Relaxed surfaces of OsTa3Ni4Te4 (P2/m)

Miller indices refer to the conventional cell with roughly a = 6.3 Å, b = 3.5 Å, c = 20.6 Å, beta = 96.6°. A slab's termination, or an adsorbate's site, needn't be the most stable one. Unless it was free, the lattice is the bulk crystal's, which may come from another functional.

A (001) slab (8 Ni, 2 Os, 6 Ta and 8 Te atoms), relaxed in r2SCAN+rVV10 with the first 8 atoms held:
24
Lattice="3.5334 0 0 0 6.3611 0 0 0 31.9686" pbc="T T F"
Te 1.767 5.944 12.644
Te 0 2.772 12.904
Te 1.767 1.588 16.247
Te 0 4.786 16.368
Ni 1.767 3.513 17.753
Ni 1.767 6.035 17.765
Ta 0 1.592 18.563
Ta 0 4.771 19.209
Te 0 5.95 7.441
Te 1.767 2.767 7.711
Ni 0 1.522 9.041
Ni 0 4.014 9.034
Ta 1.767 5.951 9.717
Ta 1.767 2.77 10.63
Ni 0 0.832 11.323
Ni 0 4.705 11.313
Os 1.767 0 20.383
Os 1.767 3.18 20.38
Ta 0 1.591 21.554
Ta 0 4.771 22.207
Ni 1.767 0.326 23.003
Ni 1.767 2.857 23.001
Te 0 1.591 24.389
Te 1.767 4.772 24.528
